Relaxed structures from a DFT study of these cases:
- methoxo(methyl)bis(methylcyclopentadienyl)hafnium adsorbed on amorphous TiO2 with 4.1 OH per nm²
- the reaction O-H* + Hf(MeCp)2Me(OMe) → O-Hf(MeCp)2(OMe)* + CH4 (Hf(MeCp)2Me(OMe) = methoxo(methyl)bis(methylcyclopentadienyl)hafnium) on amorphous TiO2 with 4.1 OH per nm²
- the reaction O-H* + Hf(MeCp)2Me(OMe) → O-Hf(MeCp)2Me* + MeOH (Hf(MeCp)2Me(OMe) = methoxo(methyl)bis(methylcyclopentadienyl)hafnium) on amorphous TiO2 with 4.1 OH per nm²
- the reaction Hf(MeCp)2Me(OMe) → Hf(MeCp)2(OMe)* + Me* (Hf(MeCp)2Me(OMe) = methoxo(methyl)bis(methylcyclopentadienyl)hafnium) on amorphous TiO2 with 4.1 OH per nm²

They can include metastable forms and reference structures, such as a clean host or a free molecule. Learned potentials proposed many of the starting structures, and made any amorphous part.

A slab (C13H22HfO75Ti36), relaxed in r2SCAN+rVV10 with the first 47 atoms held:
147
Lattice="13 0 0 -6.5 11.2583 0 0 0 35" pbc="T T F"
O 7.145 3.862 6
O -3.152 5.491 6.403
O 4.19 3.112 6.476
O 3.922 0.177 6.751
Ti 8.773 4.061 6.781
O -2.293 8.465 6.923
O 9.6 2.466 7.042
Ti 5.65 3.967 7.07
Ti -2.344 6.75 7.476
Ti 3.905 1.723 7.724
O 5.365 5.664 7.66
Ti -2.189 10.043 7.885
O -0.652 6.258 7.987
Ti 9.406 1.253 8.396
O 8.118 4.448 8.43
O 4.618 8.38 8.356
O 4.009 11.092 8.418
O 5.609 2.754 8.466
O 7.615 0.843 8.588
O 2.293 1.978 8.579
O -0.467 9.516 8.633
O -3.709 9.711 8.83
Ti 5.281 6.845 9.042
O 4.681 0.531 9.054
O -3.212 6.684 9.059
O 7.301 7.459 9.077
O 1.489 4.777 9.332
O 6.505 10.214 9.358
Ti 4.756 9.804 9.48
Ti 6.247 1.338 9.596
Ti 8.244 5.801 9.605
Ti 0.102 5.889 9.558
Ti -5.104 9.102 9.731
O 9.808 2.031 9.946
O 3.756 6.204 9.909
Ti 1.299 1.832 10.098
Ti 0.307 9.35 10.187
O 2.165 9.78 10.227
O -0.526 1.768 10.281
O 6.402 5.481 10.282
O 0.693 7.411 10.531
Ti 2.87 4.807 10.566
O -1.097 5.112 10.661
O 4.293 3.589 10.766
O 5.373 8.192 10.752
O -0.17 11.157 10.923
O 1.778 0.325 10.963
O 6.784 2.57 11.073
Ti 10.989 1.421 11.199
O 8.903 5.039 11.155
O 1.807 3.079 11.345
O -1.388 8.986 11.262
O 4.39 10.72 11.276
Ti 5.809 4.258 11.445
O -4.39 8.76 11.435
Ti -2.451 4.949 11.836
Ti 2.666 10.121 11.958
O 10.702 3.054 12.149
O 1.959 5.516 12.102
O 8.778 0.719 12.165
Ti 1.502 7.293 12.304
Ti -2.827 8.579 12.33
O 4.68 5.583 12.364
Ti 5.062 7.501 12.358
O 3.122 8.135 12.36
O 0.932 9.363 12.434
O -2.441 6.766 12.524
Ti -0.752 10.426 12.617
Ti 2.133 0.081 12.73
Ti 7.466 1.845 12.678
O -2.708 10.628 12.715
O 6.797 6.965 12.969
O 11.91 1.18 13.085
Ti 1.875 3.388 13.217
O 6.337 3.892 13.32
O 6.266 0.743 13.463
O 5.454 8.955 13.48
O 2.157 1.639 13.592
O -5.605 10.332 13.62
O -2.197 4.752 13.786
Ti -1.449 2.994 13.881
O 0.494 6.93 13.853
O -1.202 9.153 13.924
Ti 5.415 10.798 13.927
O 0.267 3.661 13.961
H 0.257 5.999 13.995
Ti 7.312 8.331 13.994
O 3.493 10.482 14.038
O 8.385 2.606 14.129
O -3.781 8.174 14.064
O 3.262 4.013 14.223
Ti 4.779 4.954 14.189
Ti -2.906 6.434 14.429
O 4.346 6.682 14.66
H 7.1 0.366 14.981
O 8.557 5.602 15.024
Ti 7.498 4.161 15.056
H 4.558 1.653 15.237
H -3.213 10.424 15.267
O 10.777 2.431 15.385
Ti -0.445 8.356 15.36
O 1.36 8.873 15.466
O 7.866 0.341 15.584
O -1.626 6.857 15.561
O 5.814 11.172 15.648
O 5.889 4.693 15.68
O 6.745 8.003 15.674
Ti 2.694 10.033 15.653
Ti 9.062 1.869 15.801
Ti 5.012 7.552 16.132
H -6.315 11.014 16.051
C -3.51 10.828 16.224
C 4.665 1.552 16.318
O 3.983 8.989 16.434
H 5.664 1.158 16.527
O 8.156 3.194 16.538
O -1.057 9.289 16.725
O 9.835 0.339 16.817
H 10.807 0.308 16.85
H 4.611 2.548 16.76
C 3.594 0.67 16.869
H -5.083 9.388 16.896
C -4.487 10.269 17.091
H 5.362 5.658 17.519
O 4.975 6.54 17.624
H -3.686 7.002 17.625
C 2.988 0.792 18.146
Hf -2.345 9.767 18.174
H -1.081 6.858 18.253
C -4.491 11.046 18.283
C -3.209 7.466 18.477
H 5.809 0.721 18.802
C -1.835 7.385 18.818
H 3.239 1.541 18.882
H -5.127 10.894 19.141
C -0.925 11.052 19.333
C -3.851 8.237 19.472
H 8.095 8.468 19.505
H 0.017 10.506 19.453
C -1.615 8.121 20.002
H 0.53 8.157 20.106
H 5.24 0.074 20.338
C -2.87 8.666 20.392
C -0.337 8.203 20.767
H -0.275 9.123 21.347
H -3.035 9.29 21.259
H -0.265 7.364 21.463

A slab (C13H22HfO75Ti36), relaxed in r2SCAN+rVV10 with the first 47 atoms held:
147
Lattice="13 0 0 -6.5 11.2583 0 0 0 35" pbc="T T F"
O 7.145 3.862 6
O -3.152 5.491 6.403
O 4.19 3.112 6.476
O 3.922 0.177 6.751
Ti 8.773 4.061 6.781
O -2.293 8.465 6.923
O 9.6 2.466 7.042
Ti 5.65 3.967 7.07
Ti -2.344 6.75 7.476
Ti 3.905 1.723 7.724
O 5.365 5.664 7.66
Ti -2.189 10.043 7.885
O -0.652 6.258 7.987
Ti 9.406 1.253 8.396
O 8.118 4.448 8.43
O 4.618 8.38 8.356
O 4.009 11.092 8.418
O 5.609 2.754 8.466
O 7.615 0.843 8.588
O 2.293 1.978 8.579
O -0.467 9.516 8.633
O -3.709 9.711 8.83
Ti 5.281 6.845 9.042
O 4.681 0.531 9.054
O -3.212 6.684 9.059
O 7.301 7.459 9.077
O 1.489 4.777 9.332
O 6.505 10.214 9.358
Ti 4.756 9.804 9.48
Ti 6.247 1.338 9.596
Ti 8.244 5.801 9.605
Ti 0.102 5.889 9.558
Ti -5.104 9.102 9.731
O 9.808 2.031 9.946
O 3.756 6.204 9.909
Ti 1.299 1.832 10.098
Ti 0.307 9.35 10.187
O 2.165 9.78 10.227
O -0.526 1.768 10.281
O 6.402 5.481 10.282
O 0.693 7.411 10.531
Ti 2.87 4.807 10.566
O -1.097 5.112 10.661
O 4.293 3.589 10.766
O 5.373 8.192 10.752
O -0.17 11.157 10.923
O 1.778 0.325 10.963
O 6.782 2.568 11.077
Ti 10.988 1.421 11.197
O 8.901 5.035 11.154
O 1.806 3.081 11.344
O -1.394 8.988 11.257
O 4.386 10.721 11.271
Ti 5.808 4.259 11.446
O -4.391 8.763 11.435
Ti -2.454 4.948 11.835
Ti 2.668 10.119 11.956
O 10.7 3.051 12.148
O 1.958 5.517 12.098
O 8.777 0.716 12.167
Ti 1.503 7.295 12.303
Ti -2.827 8.579 12.331
O 4.681 5.59 12.362
Ti 5.068 7.507 12.362
O 3.123 8.137 12.364
O 0.93 9.358 12.428
O -2.448 6.764 12.523
Ti -0.754 10.422 12.615
Ti 2.139 0.093 12.733
Ti 7.464 1.838 12.68
O -2.708 10.63 12.724
O 6.795 6.979 12.981
O 11.91 1.18 13.09
Ti 1.867 3.399 13.213
O 6.331 3.9 13.321
O 6.265 0.735 13.466
O 5.46 8.98 13.468
O 2.161 1.653 13.597
O -5.59 10.346 13.636
O -2.217 4.746 13.785
O 0.493 6.908 13.85
Ti -1.458 2.994 13.882
O -1.206 9.135 13.911
Ti 5.419 10.807 13.945
O 0.256 3.671 13.954
H 0.249 5.977 13.976
Ti 7.315 8.351 14.002
O 3.495 10.496 14.047
O 8.371 2.597 14.138
O -3.784 8.175 14.064
O 3.244 4.047 14.219
Ti 4.778 4.964 14.189
Ti -2.924 6.431 14.426
O 4.368 6.699 14.66
H 7.071 0.363 15.033
O 8.536 5.602 15.023
Ti 7.486 4.156 15.059
H 4.769 1.076 15.306
Ti -0.43 8.328 15.334
O 10.77 2.424 15.384
O 1.371 8.871 15.412
H -3.366 10.242 15.462
O 7.85 0.34 15.617
O -1.637 6.845 15.55
O 5.871 4.67 15.684
O 6.742 8.058 15.683
Ti 2.686 10.04 15.651
O 5.828 11.168 15.671
Ti 9.053 1.867 15.812
H 3.822 2.412 15.939
Ti 5.014 7.574 16.137
H 6.656 10.892 16.093
C 4.392 1.525 16.226
C -3.576 10.663 16.436
O 8.156 3.199 16.547
O 3.962 8.99 16.451
O -1.009 9.265 16.705
O 9.834 0.344 16.824
H 5.239 1.861 16.827
H 10.806 0.314 16.856
C 3.516 0.572 16.965
H -4.949 9.149 17.331
C -4.388 10.066 17.437
H 5.368 5.657 17.487
O 4.995 6.542 17.615
H 0.017 6.604 17.662
H -2.608 6.722 17.986
C 3.063 0.702 18.304
Hf -2.081 9.814 18.286
H 0.967 7.935 18.357
H 6.05 0.884 18.465
C 0.242 7.149 18.582
C -4.311 10.891 18.593
C -2.338 7.376 18.804
H 3.345 1.494 18.982
C 5.932 0 19.099
H 0.41 10.765 19.142
C -1.009 7.694 19.19
H 0.728 6.443 19.259
H -4.817 10.718 19.53
H -4.309 8.019 19.611
C -3.231 8.066 19.654
H 5.715 0.355 20.112
C -1.095 8.607 20.265
C -2.464 8.841 20.552
H -0.259 9.054 20.779
H -2.847 9.496 21.321

A slab (C13H22HfO76Ti36), relaxed in r2SCAN+rVV10 with the first 47 atoms held:
148
Lattice="13 0 0 -6.5 11.2583 0 0 0 35" pbc="T T F"
O 7.145 3.862 6
O -3.152 5.491 6.403
O 4.19 3.112 6.476
O 3.922 0.177 6.751
Ti 8.773 4.061 6.781
O -2.293 8.465 6.923
O 9.6 2.466 7.042
Ti 5.65 3.967 7.069
Ti -2.344 6.75 7.475
Ti 3.905 1.723 7.724
O 5.365 5.664 7.66
Ti -2.189 10.043 7.885
O -0.652 6.258 7.987
Ti 9.406 1.253 8.396
O 8.118 4.448 8.43
O 4.618 8.38 8.356
O 4.009 11.092 8.418
O 5.609 2.754 8.466
O 7.615 0.843 8.588
O 2.293 1.978 8.579
O -0.467 9.516 8.633
O -3.709 9.711 8.83
Ti 5.281 6.845 9.042
O 4.681 0.531 9.054
O -3.212 6.684 9.059
O 7.301 7.459 9.077
O 1.489 4.777 9.332
O 6.505 10.214 9.357
Ti 4.756 9.804 9.48
Ti 6.247 1.338 9.596
Ti 8.244 5.801 9.605
Ti 0.101 5.889 9.558
Ti -5.105 9.102 9.731
O 9.809 2.031 9.945
O 3.756 6.204 9.909
Ti 1.299 1.832 10.098
Ti 0.307 9.35 10.187
O 2.165 9.78 10.227
O -0.526 1.768 10.281
O 6.402 5.481 10.282
O 0.693 7.411 10.531
Ti 2.87 4.807 10.566
O -1.097 5.112 10.661
O 4.293 3.589 10.766
O 5.373 8.192 10.752
O -0.17 11.157 10.923
O 1.778 0.325 10.963
O 6.785 2.586 11.07
Ti 10.987 1.414 11.189
O 8.895 5.025 11.15
O 1.804 3.081 11.344
O -1.35 8.967 11.349
O 4.404 10.719 11.269
Ti 5.805 4.261 11.445
O -4.449 8.726 11.428
Ti -2.455 4.933 11.821
Ti 2.671 10.119 11.951
O 8.796 0.714 12.148
O 10.699 3.045 12.146
O 1.957 5.51 12.106
Ti 1.507 7.303 12.314
Ti -2.885 8.563 12.276
O 4.677 5.598 12.363
Ti 5.072 7.506 12.359
O 3.138 8.121 12.363
O 0.964 9.334 12.433
O -2.459 6.759 12.483
Ti 7.46 1.816 12.649
Ti 2.185 0.102 12.733
Ti -0.729 10.35 12.733
O -2.706 10.526 12.775
O 6.803 6.979 12.999
O 11.95 1.196 13.069
Ti 1.891 3.415 13.214
O 6.316 3.922 13.33
O 5.493 8.997 13.441
O 6.26 0.759 13.457
O 2.233 1.667 13.579
O -5.56 10.368 13.613
O -2.183 4.755 13.773
Ti -1.438 3.005 13.865
O 0.521 6.932 13.889
Ti 5.45 10.822 13.892
O 0.285 3.656 13.973
H 0.221 6.012 13.972
O -3.759 8.207 14.012
Ti 7.336 8.374 13.978
O 3.525 10.502 13.983
O 8.371 2.614 14.1
O 3.245 4.074 14.25
Ti 4.784 4.978 14.192
O -0.948 9.324 14.208
Ti -2.942 6.442 14.368
O 4.397 6.728 14.659
H 7.117 0.343 14.941
Ti 7.478 4.168 15.037
O 8.526 5.607 15.005
O 10.787 2.411 15.355
O 1.502 8.889 15.429
O 7.89 0.333 15.54
O -1.709 6.933 15.47
Ti -0.285 8.246 15.576
Ti 2.771 10.071 15.608
O 5.802 11.15 15.646
O 5.88 4.705 15.693
O 6.789 8.142 15.685
Ti 9.053 1.879 15.755
H 1.918 6.051 15.79
Ti 5.079 7.583 16.13
H 6.26 10.437 16.116
O 4.084 9.031 16.428
O 8.164 3.196 16.521
O 9.836 0.38 16.821
H 10.809 0.384 16.836
H -1.153 4.947 16.768
C 1.604 5.964 16.832
H 1.31 4.928 17.025
O 0.511 6.836 17.075
O -0.828 9.018 17.098
H 10.289 4.311 17.276
H -3.218 7.231 17.37
H 5.39 5.69 17.511
H 2.455 6.221 17.468
C -1.748 4.673 17.641
O 5.018 6.576 17.638
H 0.446 11.203 17.791
H 2.529 9.082 18.063
H -1.25 3.851 18.157
C -2.723 6.992 18.297
C -1.958 5.833 18.554
Hf -0.364 7.832 18.627
C 1.879 8.953 18.913
C 0.607 11.226 18.869
H 7.933 0.655 19.065
H 6.21 0.372 19.338
C 0.924 9.87 19.407
C -2.722 7.806 19.46
H 2.533 6.948 19.628
H -3.224 8.757 19.564
C 1.888 7.807 19.748
C -1.462 5.95 19.883
H -0.849 5.215 20.386
C -1.964 7.147 20.449
C 0.323 9.264 20.543
C 0.938 8.006 20.767
H -0.449 9.716 21.15
H -1.782 7.503 21.45
H 0.706 7.315 21.563

A slab (C13H22HfO76Ti36), relaxed in r2SCAN+rVV10 with the first 47 atoms held:
148
Lattice="13 0 0 -6.5 11.2583 0 0 0 35" pbc="T T F"
O 7.145 3.862 6
O -3.152 5.491 6.403
O 4.19 3.112 6.476
O 3.922 0.177 6.751
Ti 8.773 4.061 6.781
O -2.293 8.465 6.923
O 9.6 2.466 7.042
Ti 5.65 3.967 7.069
Ti -2.344 6.75 7.476
Ti 3.905 1.723 7.724
O 5.365 5.664 7.66
Ti -2.189 10.043 7.885
O -0.652 6.258 7.987
Ti 9.406 1.253 8.396
O 8.118 4.448 8.43
O 4.618 8.38 8.356
O 4.009 11.092 8.418
O 5.609 2.754 8.466
O 7.615 0.843 8.588
O 2.293 1.978 8.579
O -0.467 9.516 8.633
O -3.709 9.711 8.83
Ti 5.281 6.845 9.042
O 4.681 0.531 9.054
O -3.212 6.684 9.059
O 7.301 7.459 9.077
O 1.489 4.777 9.332
O 6.505 10.214 9.358
Ti 4.756 9.804 9.48
Ti 6.247 1.338 9.596
Ti 8.244 5.801 9.605
Ti 0.102 5.889 9.558
Ti -5.104 9.102 9.731
O 9.808 2.031 9.945
O 3.756 6.204 9.909
Ti 1.299 1.832 10.098
Ti 0.307 9.35 10.187
O 2.165 9.78 10.227
O -0.526 1.768 10.281
O 6.402 5.481 10.282
O 0.693 7.411 10.531
Ti 2.87 4.807 10.566
O -1.097 5.112 10.661
O 4.293 3.589 10.766
O 5.373 8.192 10.752
O -0.17 11.157 10.923
O 1.778 0.325 10.963
O 6.785 2.586 11.071
O 8.894 5.025 11.15
Ti 10.986 1.414 11.188
O 1.805 3.081 11.343
O 4.404 10.719 11.268
Ti 5.806 4.261 11.445
O -4.45 8.726 11.428
O -1.349 8.966 11.351
Ti -2.456 4.933 11.821
Ti 2.671 10.12 11.951
O 8.796 0.714 12.147
O 10.698 3.045 12.145
O 1.958 5.51 12.106
Ti 1.509 7.303 12.314
Ti -2.885 8.564 12.275
O 4.678 5.598 12.362
Ti 5.073 7.507 12.36
O 3.139 8.122 12.363
O 0.964 9.332 12.434
O -2.46 6.759 12.481
Ti 7.46 1.815 12.65
Ti 2.186 0.102 12.733
Ti -0.727 10.348 12.736
O -2.705 10.525 12.777
O 6.805 6.98 12.997
O 11.954 1.196 13.067
Ti 1.893 3.416 13.213
O 6.315 3.923 13.331
O 5.495 8.998 13.442
O 6.261 0.757 13.458
O 2.237 1.668 13.577
O -5.558 10.369 13.615
O -2.18 4.756 13.771
Ti -1.437 3.005 13.863
O 0.526 6.931 13.892
Ti 5.453 10.824 13.892
O 0.288 3.656 13.973
H 0.246 6.006 13.983
O -3.758 8.207 14.012
Ti 7.337 8.374 13.98
O 3.526 10.506 13.98
O 8.369 2.615 14.101
Ti 4.785 4.978 14.19
O -0.946 9.323 14.213
O 3.245 4.076 14.252
Ti -2.94 6.444 14.366
O 4.399 6.732 14.65
H 7.116 0.345 14.945
Ti 7.479 4.171 15.038
O 8.527 5.609 14.999
O 10.788 2.414 15.353
O 1.506 8.891 15.423
O 7.889 0.336 15.544
O -1.708 6.93 15.471
Ti -0.279 8.24 15.577
Ti 2.772 10.076 15.604
O 5.805 11.155 15.645
O 5.881 4.713 15.693
O 6.789 8.135 15.686
Ti 9.054 1.883 15.754
H 2.184 6.309 15.932
Ti 5.077 7.581 16.127
H 6.257 10.44 16.118
H 1.118 4.956 16.372
O 4.092 9.036 16.415
O 8.166 3.2 16.522
H -1.35 4.928 16.703
C 1.557 5.895 16.725
O 9.839 0.384 16.819
H 10.812 0.389 16.832
O 0.534 6.821 17.049
O -0.804 8.997 17.114
H -3.161 7.157 17.402
H 5.362 5.687 17.512
H 10.397 4.066 17.585
H 2.185 5.691 17.595
O 4.985 6.572 17.634
C -1.666 4.616 17.698
H 0.471 11.2 17.828
H 2.557 9.101 18.027
H -0.919 3.933 18.104
C -2.661 6.933 18.33
C -1.879 5.788 18.595
Hf -0.31 7.8 18.625
C 1.925 8.948 18.885
C 0.625 11.203 18.907
H 7.934 0.646 19.124
H 6.216 0.319 19.379
C 0.97 9.843 19.416
H 2.622 6.94 19.537
C -2.661 7.76 19.483
H -3.171 8.708 19.579
C 1.966 7.785 19.694
C -1.375 5.925 19.918
H -0.746 5.205 20.423
C -1.888 7.123 20.474
C 0.402 9.208 20.553
C 1.037 7.952 20.739
H -0.361 9.638 21.186
H 0.829 7.244 21.525
H -1.698 7.493 21.468

A slab (C14H26HfO76Ti36), relaxed in r2SCAN+rVV10 with the first 47 atoms held:
153
Lattice="13 0 0 -6.5 11.2583 0 0 0 35" pbc="T T F"
O 7.145 3.862 6
O -3.152 5.491 6.403
O 4.19 3.112 6.476
O 3.922 0.177 6.751
Ti 8.773 4.061 6.781
O -2.293 8.465 6.923
O 9.6 2.466 7.042
Ti 5.65 3.967 7.069
Ti -2.344 6.75 7.476
Ti 3.905 1.723 7.724
O 5.365 5.664 7.66
Ti -2.189 10.043 7.885
O -0.652 6.258 7.987
Ti 9.406 1.253 8.396
O 8.118 4.448 8.43
O 4.618 8.38 8.356
O 4.009 11.092 8.418
O 5.609 2.754 8.466
O 7.615 0.843 8.588
O 2.293 1.978 8.579
O -0.467 9.516 8.633
O -3.709 9.711 8.83
Ti 5.281 6.845 9.042
O 4.681 0.531 9.054
O -3.212 6.684 9.059
O 7.301 7.459 9.077
O 1.489 4.777 9.332
O 6.505 10.214 9.358
Ti 4.756 9.804 9.48
Ti 6.247 1.338 9.596
Ti 8.244 5.801 9.605
Ti 0.102 5.889 9.558
Ti -5.104 9.102 9.731
O 9.808 2.031 9.945
O 3.756 6.204 9.909
Ti 1.299 1.832 10.098
Ti 0.307 9.35 10.187
O 2.165 9.78 10.227
O -0.526 1.768 10.281
O 6.402 5.481 10.282
O 0.693 7.411 10.531
Ti 2.87 4.807 10.566
O -1.097 5.112 10.661
O 4.293 3.589 10.766
O 5.373 8.192 10.752
O -0.17 11.157 10.923
O 1.778 0.325 10.963
O 6.769 2.568 11.089
Ti 10.985 1.436 11.2
O 8.905 5.033 11.151
O 1.811 3.075 11.349
O -1.394 8.979 11.265
O 4.403 10.728 11.282
Ti 5.806 4.256 11.445
O -4.4 8.783 11.434
Ti -2.454 4.966 11.843
Ti 2.671 10.122 11.944
O 8.787 0.72 12.141
O 1.969 5.516 12.1
O 10.699 3.071 12.157
Ti 1.508 7.295 12.266
Ti 5.05 7.498 12.347
O 3.134 8.129 12.347
Ti -2.832 8.582 12.333
O 4.67 5.582 12.37
O 0.956 9.319 12.413
O -2.489 6.765 12.532
Ti 2.151 0.059 12.724
Ti 7.433 1.779 12.668
Ti -0.733 10.304 12.708
O -2.707 10.588 12.78
O 6.772 6.978 12.998
O 11.912 1.205 13.09
Ti 1.87 3.358 13.218
O 6.307 3.899 13.332
O 6.295 0.669 13.517
O 5.424 8.98 13.451
O 2.148 1.615 13.606
O -5.618 10.34 13.609
O 0.378 6.869 13.732
O -2.222 4.771 13.818
Ti -1.465 3.032 13.889
O -1.136 9.026 13.923
Ti 5.409 10.812 13.873
O 0.263 3.675 13.953
H 0.36 5.923 13.955
Ti 7.279 8.36 14.005
O 3.463 10.518 13.998
O 8.339 2.566 14.132
O -3.836 8.195 14.053
O 3.245 4.002 14.23
Ti 4.755 4.947 14.192
Ti -2.999 6.462 14.432
O 4.332 6.677 14.683
H 7.115 0.38 14.984
Ti 7.45 4.149 15.035
O 8.455 5.619 14.986
O 1.358 9.003 15.312
O 10.773 2.428 15.389
Ti -0.248 8.017 15.402
O -1.847 6.971 15.64
Ti 2.72 10.087 15.614
O 5.712 11.089 15.642
O 7.815 0.355 15.674
O 5.846 4.648 15.697
O 6.67 8.138 15.701
Ti 9.046 1.896 15.797
H 4.848 0.654 16.022
H 1.837 6.365 15.986
H -4.65 10.498 16.039
H 6.112 10.326 16.091
Ti 4.973 7.553 16.153
H 0.321 5.472 16.322
C 0.819 6.443 16.375
O 8.159 3.224 16.541
O 3.922 8.975 16.46
H 5.474 2.201 16.599
H 3.759 1.832 16.742
O 9.808 0.377 16.847
C 4.759 1.404 16.815
H -0.12 9.994 16.771
H 10.78 0.374 16.868
O -0.693 9.235 16.948
C -4.633 10.556 17.133
H 1.898 0.359 17.409
H 0.87 6.763 17.423
H 8.67 7.399 17.357
H 5.367 5.645 17.501
H -5.562 10.126 17.527
O 5.014 6.536 17.644
O -3.546 9.854 17.629
H -1.499 6.553 17.895
H 7.15 0.23 18.11
C 5.006 0.835 18.177
H 8.558 5.939 18.336
C 8.651 7.027 18.383
Hf -1.928 9.622 18.625
C 6.223 0.287 18.664
C -1.79 7.105 18.774
H 7.754 7.422 18.86
C -3.119 7.415 19.132
C 4.07 0.746 19.235
H 3.042 1.072 19.186
H 0.165 7.55 19.764
C -0.913 7.634 19.762
C -0.467 11.111 19.994
C 4.689 0.132 20.348
C -3.058 8.187 20.322
H 0.281 10.656 20.625
C -1.7 8.288 20.728
H -3.912 8.589 20.849
H -2.273 11.197 21.304
H -1.337 8.792 21.61

A slab (C14H26HfO76Ti36), relaxed in r2SCAN+rVV10 with the first 47 atoms held:
153
Lattice="13 0 0 -6.5 11.2583 0 0 0 35" pbc="T T F"
O 7.145 3.862 6
O -3.152 5.491 6.403
O 4.19 3.112 6.476
O 3.922 0.177 6.751
Ti 8.773 4.061 6.781
O -2.293 8.465 6.923
O 9.6 2.466 7.042
Ti 5.65 3.967 7.07
Ti -2.344 6.75 7.476
Ti 3.905 1.723 7.724
O 5.365 5.664 7.66
Ti -2.189 10.043 7.885
O -0.652 6.258 7.987
Ti 9.406 1.253 8.396
O 8.118 4.448 8.43
O 4.618 8.38 8.356
O 4.009 11.092 8.418
O 5.609 2.754 8.466
O 7.615 0.843 8.588
O 2.293 1.978 8.579
O -0.467 9.516 8.633
O -3.709 9.711 8.83
Ti 5.281 6.845 9.042
O 4.681 0.531 9.054
O -3.212 6.684 9.059
O 7.301 7.459 9.077
O 1.489 4.777 9.332
O 6.505 10.214 9.358
Ti 4.756 9.804 9.48
Ti 6.247 1.338 9.596
Ti 8.244 5.801 9.605
Ti 0.102 5.889 9.558
Ti -5.104 9.102 9.731
O 9.808 2.031 9.946
O 3.756 6.204 9.909
Ti 1.299 1.832 10.098
Ti 0.307 9.35 10.187
O 2.165 9.78 10.227
O -0.526 1.768 10.281
O 6.402 5.481 10.282
O 0.693 7.411 10.531
Ti 2.87 4.807 10.566
O -1.097 5.112 10.661
O 4.293 3.589 10.766
O 5.373 8.192 10.752
O -0.17 11.157 10.923
O 1.778 0.325 10.963
O 6.777 2.573 11.083
O 8.89 5.022 11.149
Ti 10.987 1.423 11.193
O 1.807 3.083 11.342
O -1.372 8.976 11.31
O 4.397 10.723 11.274
Ti 5.807 4.258 11.444
O -4.417 8.756 11.428
Ti -2.463 4.944 11.823
Ti 2.67 10.127 11.947
O 8.786 0.719 12.15
O 10.7 3.053 12.142
O 1.96 5.516 12.101
Ti 1.511 7.304 12.293
Ti -2.862 8.579 12.309
O 4.684 5.592 12.366
Ti 5.073 7.504 12.359
O 3.134 8.124 12.361
O 0.956 9.324 12.42
O -2.48 6.764 12.493
Ti 2.168 0.097 12.732
Ti 7.448 1.809 12.672
Ti -0.732 10.338 12.713
O -2.704 10.57 12.775
O 6.799 7 12.993
O 11.929 1.204 13.085
Ti 1.872 3.408 13.209
O 6.315 3.903 13.329
O 5.458 9.004 13.445
O 6.282 0.713 13.492
O 2.181 1.662 13.587
O -5.584 10.368 13.617
O -2.245 4.749 13.777
Ti -1.455 3.021 13.874
O 0.26 3.7 13.945
O 0.492 6.884 13.857
Ti 5.43 10.825 13.904
H 0.288 5.94 13.968
O -3.799 8.212 14.03
Ti 7.308 8.389 13.999
O 3.496 10.526 14.006
O 8.358 2.588 14.135
O -1.05 9.156 14.063
O 3.233 4.063 14.233
Ti 4.777 4.957 14.194
Ti -3.008 6.438 14.372
O 4.412 6.71 14.661
H 7.117 0.381 14.994
O 8.449 5.622 14.993
Ti 7.459 4.147 15.055
O 1.392 8.99 15.326
O 10.795 2.431 15.379
O -1.792 6.91 15.498
Ti -0.277 8.113 15.453
O 7.851 0.371 15.642
Ti 2.728 10.095 15.617
O 5.844 4.63 15.701
H 2.128 6.391 15.689
O 6.731 8.178 15.702
O 5.776 11.115 15.662
Ti 9.069 1.9 15.8
Ti 5.03 7.59 16.145
H 6.268 10.415 16.118
H 1.258 5.007 16.394
O 3.955 8.988 16.451
O 8.193 3.232 16.55
C 1.584 6.037 16.567
O 9.835 0.382 16.841
O 0.474 6.881 16.807
H 10.807 0.371 16.872
O -0.862 8.974 17.042
H -3.225 8.194 17.177
H -0.542 9.856 17.256
H 2.266 6.051 17.421
H 5.38 5.662 17.484
H -3.096 5.543 17.552
O 4.997 6.544 17.614
H 0.906 10.9 18.02
C -3.051 7.694 18.115
H -0.673 4.524 18.229
C -2.964 6.304 18.308
H 2.355 8.543 18.284
H 0.975 4.904 18.709
Hf -0.61 7.323 18.714
C -0.071 5.121 18.925
C 0.542 10.774 19.043
C 1.669 8.424 19.111
H -0.497 11.109 19.095
C -2.781 8.327 19.349
H -2.777 9.392 19.527
C 0.709 9.377 19.546
H 7.631 0.209 19.65
H 10.566 3.927 19.7
C -2.714 6.056 19.685
H -0.26 4.735 19.931
H 2.189 6.405 19.87
C 1.586 7.295 19.947
C -2.59 7.306 20.318
C 10.227 4.728 20.357
H 9.193 4.511 20.638
C 0.027 8.813 20.644
C 0.552 7.521 20.886
H -0.762 9.296 21.2
H -2.171 4.704 21.266
H -2.407 7.452 21.372
H 0.233 6.835 21.655
